Relaxed structures: amorphous Mo72Ni16Nb12

A learned potential made each cell by melting and quenching, and DFT then relaxed it at 0 K.

A cell of the glass, with its volume free (72 Mo, 12 Nb and 16 Ni atoms), relaxed in r2SCAN:
100
Lattice="11.5612 0 0 0 11.5612 0 0 0 11.5612" pbc="T T T"
Ni 10.485 1.362 0.105
Mo 0.595 5.42 0.13
Mo 6.771 7.57 0.12
Mo 3.685 4.358 0.307
Mo 1.02 2.956 0.573
Mo 7.021 4.81 0.647
Mo 4.233 11.261 0.661
Mo 9.462 6.658 0.814
Mo 5.445 2.253 0.86
Mo 3.025 7.101 0.868
Mo 1.249 0.447 0.976
Nb 9.786 3.722 0.965
Mo 1.873 9.45 1.25
Ni 8.058 9.372 1.279
Mo 6.827 11.507 1.723
Mo 5.164 9.118 1.822
Mo 10.564 9.224 1.863
Mo 3.05 2.146 2.019
Mo 0.624 7.138 2.072
Mo 5.339 6.31 2.228
Nb 9.537 0.394 2.252
Mo 2.499 5.131 2.436
Mo 7.508 2.459 2.488
Mo 11.181 4.682 2.889
Mo 7.629 7.48 2.866
Mo 0.316 2.009 3.05
Mo 5.164 3.969 2.995
Mo 8.133 4.973 2.993
Nb 2.87 10.927 3.163
Ni 0.372 10.978 3.212
Mo 3.356 7.946 3.481
Mo 4.989 1.465 3.606
Mo 10.136 7.281 3.691
Mo 8.034 9.89 3.795
Ni 9.52 2.8 3.899
Ni 1.065 8.754 3.977
Mo 5.442 10.543 3.965
Mo 2.474 3.397 4.34
Mo 1.061 6.056 4.538
Ni 10.396 9.661 4.516
Mo 4.025 5.74 4.706
Mo 7.721 0.708 4.752
Mo 5.808 8.093 4.794
Mo 10.544 0.678 4.942
Mo 2.098 0.988 5.114
Mo 7.16 3.112 5.099
Mo 6.723 5.678 5.096
Mo 9.68 5.137 5.179
Mo 0.071 3.301 5.472
Ni 3.272 10.03 5.456
Mo 8.644 7.923 5.577
Mo 4.546 3.388 5.907
Mo 0.845 10.355 5.922
Mo 2.675 7.716 6.028
Mo 11.39 7.828 6.212
Ni 6.934 10.157 6.205
Nb 4.935 0.498 6.252
Mo 9.223 2.496 6.748
Nb 9.443 10.612 6.702
Nb 2.297 5.195 6.846
Mo 4.867 9.215 7.222
Mo 11.415 1.084 7.316
Nb 2.21 2.484 7.327
Mo 8.413 5.498 7.336
Nb 5.442 6.1 7.311
Ni 7.165 7.904 7.365
Ni 6.491 3.622 7.483
Mo 7.26 0.959 7.629
Mo 11.006 4.738 7.594
Mo 2.445 11.532 7.814
Mo 2.257 9.08 8.213
Ni 4.717 1.867 8.292
Mo 9.793 7.867 8.284
Mo 0.837 6.899 8.488
Ni 3.647 7.115 8.476
Mo 11.314 9.997 8.651
Mo 3.908 4.355 8.752
Nb 7.728 9.933 8.913
Mo 4.742 10.778 9.122
Mo 9.355 0.633 9.226
Mo 8.299 3.536 9.302
Ni 5.809 8.213 9.287
Nb 1.434 4.009 9.593
Mo 7.659 6.387 9.63
Mo 10.604 2.994 9.669
Mo 0.721 1.047 9.814
Mo 5.864 3.632 10.091
Mo 10.096 5.718 10.065
Nb 6.402 0.879 10.225
Ni 2.498 6.219 10.229
Mo 2.152 10.573 10.352
Nb 3.368 1.754 10.485
Mo 5.017 6.141 10.491
Mo 9.362 8.649 10.68
Mo 3.925 8.737 10.765
Mo 0.508 7.957 10.909
Ni 6.316 9.993 11.136
Mo 11.038 10.518 11.302
Ni 8.548 11.155 11.345
Mo 8.09 2.143 11.534

A cell of the glass, with its volume free (72 Mo, 12 Nb and 16 Ni atoms), relaxed in r2SCAN:
100
Lattice="11.5637 0 0 0 11.5637 0 0 0 11.5637" pbc="T T T"
Mo 8.33 7.051 0.125
Ni 11.508 10.112 0.139
Mo 6.48 4.793 0.231
Mo 9.063 10.018 0.283
Mo 7.024 2.213 0.418
Mo 1.296 7.879 0.444
Nb 3.918 3.55 0.481
Mo 2.495 10.709 0.508
Mo 0.254 0.822 0.977
Mo 5.652 7.275 1.076
Ni 6.974 11.205 1.293
Mo 9.139 1.121 1.434
Mo 1.933 4.937 1.537
Mo 4.963 9.696 1.531
Mo 10.422 8.304 1.607
Nb 4.711 0.959 1.71
Mo 11.123 3.623 1.886
Mo 9.469 5.877 1.979
Ni 4.381 5.506 2.238
Mo 3.12 7.865 2.176
Mo 8.33 3.424 2.375
Ni 5.752 3.461 2.403
Mo 7.765 8.618 2.437
Nb 2.124 1.616 2.452
Mo 1.197 9.702 2.51
Ni 10.643 10.763 2.489
Mo 7.038 5.725 2.744
Nb 0.519 6.66 2.911
Ni 6.885 1.42 3.101
Mo 8.502 10.936 3.416
Mo 11.25 1.476 3.584
Mo 3.569 3.321 3.571
Mo 3.458 10.707 3.69
Mo 5.994 10.69 3.71
Mo 5.144 7.912 3.829
Mo 0.983 3.893 4.089
Ni 9.354 6.964 4.185
Mo 9.94 4.357 4.343
Mo 2.73 5.931 4.297
Ni 8.994 1.782 4.355
Nb 10.773 8.92 4.486
Mo 5.065 5.034 4.646
Mo 0.942 11.101 4.815
Nb 7.013 3.511 4.891
Mo 4.702 1.335 5.147
Nb 2.293 8.626 5.069
Mo 7.182 6.718 5.173
Mo 7.9 9.212 5.23
Mo 2.095 1.803 5.58
Mo 11.515 6.49 5.592
Mo 7.145 0.621 5.704
Nb 9.992 11.124 6.037
Mo 11.148 2.128 6.104
Mo 4.575 7.124 6.229
Mo 5.259 9.674 6.165
Ni 3.215 11.159 6.381
Mo 8.576 2.736 6.708
Mo 3.672 4.173 6.728
Mo 0.749 4.352 6.675
Nb 9.138 5.324 6.779
Mo 2.088 6.523 7.146
Ni 5.908 2.62 7.245
Mo 0.33 8.927 7.174
Mo 9.495 8.171 7.268
Mo 6.385 5.071 7.356
Mo 6.935 7.601 7.605
Mo 0.948 11.38 7.557
Mo 7.739 10.253 7.652
Mo 5.591 0.168 7.783
Mo 3.489 1.899 7.916
Mo 3.157 8.974 7.861
Mo 9.427 0.973 8.14
Mo 11.332 6.214 8.446
Mo 1.02 2.227 8.487
Mo 4.199 6.613 8.691
Mo 10.617 3.772 9.008
Ni 5.621 9.414 9.004
Mo 10.254 10.428 9.188
Mo 3.291 11.115 9.217
Nb 7.707 3.152 9.264
Mo 4.955 4.217 9.364
Mo 8.726 5.978 9.387
Nb 2.129 4.501 9.478
Ni 1.823 7.149 9.619
Ni 8.208 8.752 9.609
Mo 1.273 9.534 9.721
Mo 5.402 1.868 9.98
Ni 0.71 0.366 10.134
Mo 6.245 6.98 10.068
Mo 10.606 8.064 10.156
Nb 7.507 11.424 10.195
Mo 9.889 1.447 10.636
Mo 2.929 1.497 10.812
Mo 3.876 8.731 10.751
Ni 5.081 11.13 11.017
Mo 0.787 3 11.29
Mo 3.632 6.15 11.291
Mo 11.293 5.814 11.38
Ni 6.66 9.218 11.365
Mo 9.322 3.896 11.478

A cell of the glass, with its volume free (72 Mo, 12 Nb and 16 Ni atoms), relaxed in r2SCAN:
100
Lattice="11.5581 0 0 0 11.5581 0 0 0 11.5581" pbc="T T T"
Nb 2.863 11.28 0.074
Mo 4.757 3.712 0.48
Mo 1.944 2.663 0.753
Nb 7.471 3.165 0.898
Mo 10.449 10.971 0.902
Ni 6.684 5.754 0.987
Mo 10.335 2.184 1.195
Mo 8.573 7.311 1.334
Mo 1.148 9.581 1.413
Mo 9.486 4.805 1.513
Mo 5.985 8.195 1.51
Mo 7.948 0.57 1.577
Mo 3.438 8.592 1.561
Mo 3.883 1.328 1.898
Nb 2.357 5.708 1.903
Mo 11.334 6.692 1.97
Mo 5.505 10.859 1.972
Mo 0.952 0.764 2.367
Mo 8.365 9.646 2.386
Mo 0.317 3.674 2.731
Nb 5.04 5.24 2.691
Ni 10.767 9.117 2.987
Ni 10.031 0.082 3.247
Mo 5.91 2.305 3.176
Nb 3.018 3.353 3.252
Mo 3.048 10.572 3.312
Mo 8.987 2.373 3.427
Mo 7.605 4.704 3.403
Mo 7.085 7.241 3.803
Mo 9.625 6.976 3.886
Mo 4.455 7.574 4.04
Mo 7.484 0.273 4.087
Nb 1.863 8.15 4.053
Ni 0.685 5.877 4.214
Mo 6.061 9.685 4.17
Ni 11.273 1.889 4.489
Mo 2.191 1.353 4.558
Mo 10.059 4.32 4.57
Mo 0.422 10.794 4.56
Ni 3.08 5.529 4.706
Mo 9.011 9.761 4.995
Nb 4.849 0.457 5.11
Ni 5.784 5.514 5.245
Mo 4.432 3.417 5.376
Mo 7.433 2.793 5.586
Mo 11.347 8.236 5.552
Nb 1.224 3.771 5.777
Mo 9.661 0.629 5.968
Mo 8.143 5.429 6.029
Mo 4.157 9.273 6.031
Ni 2.419 11.052 6.233
Mo 6.515 8.055 6.26
Mo 10.81 5.88 6.4
Ni 1.632 6.509 6.518
Ni 0.603 1.315 6.657
Mo 7.06 10.802 6.686
Mo 4.192 6.446 6.824
Mo 9.052 8.062 7.03
Mo 11.361 10.333 7.04
Mo 3.173 1.833 7.053
Mo 10.273 3.379 7.175
Mo 5.626 3.804 7.457
Mo 2.06 8.863 7.472
Ni 5.644 1.293 7.609
Mo 8.209 1.497 7.842
Mo 2.958 4.377 7.821
Ni 8.033 3.972 8.107
Mo 6.947 6.344 8.189
Ni 9.453 5.772 8.431
Nb 4.349 10.855 8.413
Mo 10.639 0.918 8.632
Mo 1.816 0.105 8.675
Nb 11.35 7.804 8.692
Mo 6.904 9.145 8.702
Mo 0.438 5.154 8.781
Mo 4.728 8.016 8.8
Mo 9.205 10.261 8.767
Mo 1.102 2.783 8.899
Mo 2.55 6.766 8.996
Ni 6.811 11.522 9.374
Mo 4.985 5.19 9.57
Ni 8.758 7.764 9.66
Nb 6.67 2.643 9.799
Nb 3.758 2.046 9.965
Mo 9.71 3.312 10.029
Mo 0.244 10.143 9.998
Mo 2.622 9.114 10.242
Mo 7.802 5.139 10.441
Mo 2.621 4.704 10.64
Mo 8.875 0.842 10.732
Ni 6.569 7.399 10.666
Mo 10.253 6.132 10.807
Mo 0.388 1.145 10.91
Mo 5.189 9.667 10.955
Mo 7.778 9.835 11.303
Mo 1.173 7.154 11.352
Mo 5.866 0.88 11.526
Mo 0.253 4.345 11.542
Mo 4.257 6.707 11.523
Mo 10.273 8.692 11.526

A cell of the glass, with its volume free (72 Mo, 12 Nb and 16 Ni atoms), relaxed in r2SCAN:
100
Lattice="11.5602 0 0 0 11.5602 0 0 0 11.5602" pbc="T T T"
Mo 1.091 3.546 0.146
Mo 11.312 8.042 0.158
Mo 3.487 5.631 0.282
Mo 9.554 10.058 0.389
Mo 5.39 0.875 0.656
Mo 2.319 8.608 0.738
Nb 8.278 1.381 0.794
Mo 2.246 1.088 1.022
Mo 11.108 1.159 1.015
Ni 4.98 7.89 1.152
Ni 10.187 3.683 1.302
Mo 7.474 7.337 1.403
Ni 5.552 5.275 1.461
Mo 7.136 10.041 1.457
Mo 9.872 6.401 1.643
Mo 0.809 5.523 1.759
Mo 3.071 3.659 1.894
Mo 3.901 10.618 1.918
Mo 6.265 2.878 2.176
Mo 8.021 4.649 2.343
Nb 0.206 10.407 2.328
Ni 9.652 8.775 2.513
Ni 0.698 7.923 2.638
Ni 9.266 11.276 2.649
Ni 0.537 2.948 2.684
Mo 3.236 6.706 2.661
Ni 4.198 1.632 2.856
Nb 6.602 0.257 3.231
Nb 9.395 2.177 3.311
Mo 1.754 0.885 3.458
Mo 5.957 6.386 3.527
Nb 5.517 8.978 3.627
Mo 10.374 4.488 3.891
Nb 2.446 9.299 3.941
Mo 4.599 4.247 3.952
Mo 1.833 4.835 4.135
Mo 8.271 6.895 4.125
Nb 10.736 6.979 4.304
Ni 10.894 0.46 4.4
Mo 4.042 11.36 4.515
Mo 7.588 3.816 4.624
Nb 8.611 9.769 4.589
Ni 11.408 9.514 4.681
Mo 5.753 1.871 5.177
Mo 4 6.888 5.272
Mo 1.457 7.244 5.306
Mo 3.248 2.385 5.35
Mo 0.744 2.774 5.383
Mo 8.333 0.785 5.486
Ni 6.2 10.642 5.714
Mo 1.468 11.549 5.869
Nb 6.755 8.08 6.053
Mo 9.986 2.863 6.164
Mo 3.891 9.164 6.22
Mo 5.837 5.072 6.258
Mo 8.869 5.665 6.419
Mo 0.019 5.283 6.469
Mo 9.908 8.258 6.539
Mo 2.901 4.698 6.621
Mo 10.5 11.058 6.721
Mo 7.587 3.174 7.045
Mo 0.971 9.107 7.061
Nb 3.941 0.128 7.206
Mo 6.624 0.702 7.572
Mo 8.258 10.232 7.611
Mo 5.02 2.87 7.88
Mo 2.188 6.915 7.927
Ni 9.042 1.31 8.003
Ni 11.378 1.836 8.003
Mo 2.46 2.085 8.049
Nb 4.979 7.046 8.017
Mo 7.917 7.337 8.261
Mo 5.778 9.679 8.308
Mo 11.089 6.91 8.527
Mo 1.075 11.151 8.509
Mo 9.542 4.39 8.63
Ni 3.2 9.461 8.56
Nb 0.877 4.107 8.767
Mo 6.884 4.916 8.893
Mo 3.773 4.879 9.211
Mo 10.216 9.255 9.265
Mo 5.023 0.9 9.661
Mo 7.491 2.325 9.732
Ni 1.228 8.717 9.703
Mo 10.153 0.164 9.811
Ni 0.93 1.527 10.201
Mo 7.546 11.365 10.196
Mo 3.738 7.795 10.258
Mo 10.194 2.666 10.421
Mo 7.304 8.843 10.414
Mo 2.941 11.205 10.419
Mo 1.479 6.321 10.471
Mo 3.298 2.711 10.556
Mo 8.956 6.972 10.575
Mo 5.999 6.417 10.718
Mo 10.748 5.266 10.924
Mo 5.035 9.957 10.98
Mo 5.642 3.564 11.107
Mo 0.59 10.645 11.204
Mo 8.054 4.505 11.384

A cell of the glass, with its volume free (72 Mo, 12 Nb and 16 Ni atoms), relaxed in r2SCAN:
100
Lattice="11.5568 0 0 0 11.5568 0 0 0 11.5568" pbc="T T T"
Nb 7.971 6.274 0.144
Mo 6.665 10.446 0.143
Nb 4.504 6.057 0.231
Ni 0.643 2.994 0.435
Ni 5.305 3.245 0.503
Ni 3.043 3.866 0.81
Mo 10.497 5.022 0.812
Mo 8.557 1.002 1.09
Nb 2.731 1.464 1.093
Ni 5.786 1.065 1.248
Mo 7.52 3.945 1.161
Ni 5.295 8.463 1.278
Ni 1.142 6.314 1.395
Mo 2.629 8.431 1.39
Mo 10.854 7.92 1.681
Mo 4.152 10.698 1.716
Mo 9.737 10.326 1.807
Mo 1.11 10.475 1.856
Mo 7.827 8.55 2.032
Mo 11.336 1.238 2.227
Mo 3.272 5.793 2.544
Mo 6.076 6.37 2.486
Ni 7.2 11.119 2.576
Mo 8.858 6.109 2.696
Nb 9.766 3.456 2.838
Mo 1.402 3.622 2.804
Mo 7.147 2.189 2.993
Mo 4.407 3.493 2.96
Ni 4.089 7.922 3.397
Mo 2.239 1.084 3.546
Mo 4.809 0.959 3.621
Mo -0.001 5.675 3.62
Ni 9.264 0.877 3.7
Nb 5.891 9.572 3.844
Nb 1.44 7.944 3.885
Mo 7.09 4.541 4.013
Mo 2.994 10.173 3.99
Mo 10.129 8.067 4.116
Mo 11.481 10.929 4.153
Mo 11.473 2.53 4.749
Mo 7.349 7.364 4.789
Nb 8.685 10.195 4.768
Ni 6.906 0.376 4.852
Mo 2.451 5.248 4.864
Mo 5.021 5.874 4.987
Nb 9.544 5.356 5.302
Mo 8.344 2.607 5.351
Mo 5.558 2.76 5.529
Mo 2.897 2.774 5.574
Ni 4.653 8.469 5.654
Mo 1.719 0.32 6.05
Mo 4.624 11.376 6.075
Mo 10.351 0.718 6.203
Mo 0.269 7.131 6.286
Mo 2.315 9.39 6.341
Mo 11.217 9.602 6.316
Ni 6.665 9.782 6.397
Mo 0.527 4.577 6.46
Mo 8.86 7.966 6.696
Mo 7.394 5.074 6.854
Mo 2.969 6.877 6.859
Nb 7.375 0.688 7.205
Mo 9.733 3.304 7.302
Mo 4.757 4.632 7.269
Nb 6.075 7.235 7.509
Mo 0.749 2.02 7.566
Ni 9.222 10.581 7.606
Mo 4.157 1.744 7.837
Mo 10.107 5.903 8.005
Mo 2.407 4.218 8.149
Mo 4.535 9.181 8.079
Mo 6.754 2.876 8.355
Mo 2.898 11.164 8.508
Ni 0.996 6.329 8.655
Mo 10.414 8.546 8.651
Mo 1.651 8.784 8.711
Mo 0.063 11.135 8.723
Mo 7.496 9.332 8.809
Mo 9.585 1.492 8.953
Mo 5.843 11.306 9.104
Ni 8.179 6.861 9.151
Mo 3.721 6.587 9.277
Mo 11.387 3.891 9.375
Mo 6.201 5.092 9.666
Mo 8.702 4.358 9.754
Mo 4.156 3.537 9.94
Nb 1.895 2.003 9.974
Mo 8.934 11.001 10.273
Mo 6.108 7.905 10.465
Mo 7.103 1.834 10.567
Mo 10.774 6.671 10.573
Mo 4.004 9.224 10.654
Mo 4.383 0.702 10.777
Nb 1.7 5.067 10.814
Ni 1.801 7.553 10.867
Mo 11.352 9.394 11.02
Mo 2.047 10.734 11.007
Mo 8.832 8.642 11.129
Mo 11.376 0.517 11.276
Mo 9.832 2.631 11.357

A cell of the glass, with its volume free (72 Mo, 12 Nb and 16 Ni atoms), relaxed in r2SCAN:
100
Lattice="11.5567 0 0 0 11.5567 0 0 0 11.5567" pbc="T T T"
Mo 2.133 1.523 0.304
Mo 7.645 7.465 0.433
Ni 4.086 3.213 0.454
Mo 4.836 0.286 0.8
Mo 5.864 5.014 0.787
Mo 10.794 5.95 0.768
Mo 1.566 4.2 0.946
Mo 8.284 5.138 0.945
Ni 10.356 3.573 1.228
Mo 4.673 7.448 1.177
Ni 6.024 9.509 1.241
Mo 1.786 7.464 1.347
Mo 10.724 8.388 1.405
Ni 3.469 9.563 1.374
Ni 9.817 11.075 1.445
Mo 0.829 10.328 1.536
Nb 11.465 1.397 1.864
Mo 7.258 0.381 2.178
Mo 8.216 2.743 2.192
Mo 8.246 9.488 2.224
Mo 2.773 0.347 2.366
Nb 3.869 5.126 2.522
Mo 5.037 2.229 2.64
Mo 0.658 5.623 2.891
Mo 6.608 7.297 2.913
Mo 2.258 2.853 3.099
Ni 9.425 4.95 3.161
Nb 9.401 7.343 3.37
Nb 5.139 10.466 3.363
Mo 6.701 4.38 3.528
Mo 3.646 7.689 3.596
Mo 2.093 9.724 3.61
Mo 11.131 3.26 3.7
Mo 10.694 9.93 3.847
Mo 9.357 0.631 3.905
Mo 0.692 0.516 4.324
Mo 0.626 7.651 4.412
Mo 6.579 1.487 4.57
Mo 7.881 10.056 4.628
Mo 2.411 5.507 4.84
Mo 8.659 3.269 4.923
Mo 4.447 3.396 4.864
Ni 5.145 5.84 4.997
Nb 3.531 0.934 5.092
Nb 5.711 8.251 5.29
Nb 7.93 6.134 5.424
Mo 1.493 3.173 5.597
Nb 10.864 5.194 5.698
Ni 9.89 8.175 5.826
Mo 3.226 9.836 5.862
Mo 10.591 2.015 5.985
Mo 5.676 10.922 6.1
Mo 0.684 9.532 6.215
Mo 3.167 7.295 6.484
Mo 10.088 10.884 6.471
Mo 8.048 0.904 6.671
Mo 6.676 4.139 6.821
Mo 1.165 0.561 6.863
Mo 4.06 4.709 7.09
Nb 7.73 9.084 7.102
Mo 5.485 1.914 7.197
Mo 0.18 7.206 7.428
Ni 1.64 5.166 7.505
Mo 3.035 2.413 7.591
Mo 9.097 3.727 7.557
Mo 5.989 6.611 7.674
Mo 8.843 6.519 7.812
Mo 4.829 8.811 8
Mo 3.54 11.257 8.033
Mo 0.373 3.15 8.096
Mo 1.966 8.549 8.514
Mo 10.271 9.011 8.463
Ni 10.928 5.262 8.553
Mo 6.219 11.113 8.596
Mo 10.423 1.318 8.681
Ni 0.579 10.625 8.691
Ni 3.392 6.307 8.91
Mo 7.455 2.071 9.11
Mo 8.825 11.073 9.094
Ni 1.582 1.176 9.357
Mo 5.085 4.128 9.549
Mo 7.421 8.528 9.594
Mo 2.587 3.675 9.86
Mo 7.392 5.263 9.852
Nb 4.41 1.37 9.992
Mo 9.504 3.892 10.226
Nb 1.144 5.972 10.215
Mo 9.706 6.889 10.242
Mo 5.374 6.991 10.244
Mo 0.309 8.527 10.623
Mo 4.873 9.759 10.592
Nb 2.38 10.593 10.729
Mo 0.099 2.764 10.788
Ni 3.013 7.972 10.786
Mo 11.284 11.394 10.888
Ni 9.3 9.49 11.09
Mo 7.122 11.23 11.117
Mo 9.158 1.362 11.414
Ni 3.479 5.57 11.381
Mo 6.74 2.584 11.549
